Relaxed crystal structures

NbPO4 (C2/c), relaxed in r2SCAN:
{"group": "C2/c", "cell": {"a": 5.985, "b": 9.412, "c": 5.471, "beta": 120.49}, "sites": [["Nb", "4e", 0, 0.1102, 0.25], ["P", "4e", 0, 0.6312, 0.25], ["O", "8f", 0.051, 0.2817, 0.5487], ["O", "8f", 0.248, 0.4636, 0.9033]]}

CuAlSiO4 (I-4), no spin, relaxed in r2SCAN:
{"group": "I-4", "cell": {"a": 4.529, "c": 8.069}, "sites": [["Si", "2a", 0, 0, 0], ["Al", "2c", 0, 0.5, 0.25], ["Cu", "2b", 0, 0, 0.5], ["O", "8g", 0.1658, 0.2431, 0.1164]]}

LiAlSiO4 (I-4), no spin, relaxed in r2SCAN:
{"group": "I-4", "cell": {"a": 4.463, "c": 8.019}, "sites": [["Si", "2a", 0, 0, 0], ["Al", "2c", 0, 0.5, 0.25], ["Li", "2b", 0, 0, 0.5], ["O", "8g", 0.1744, 0.2464, 0.1148]]}
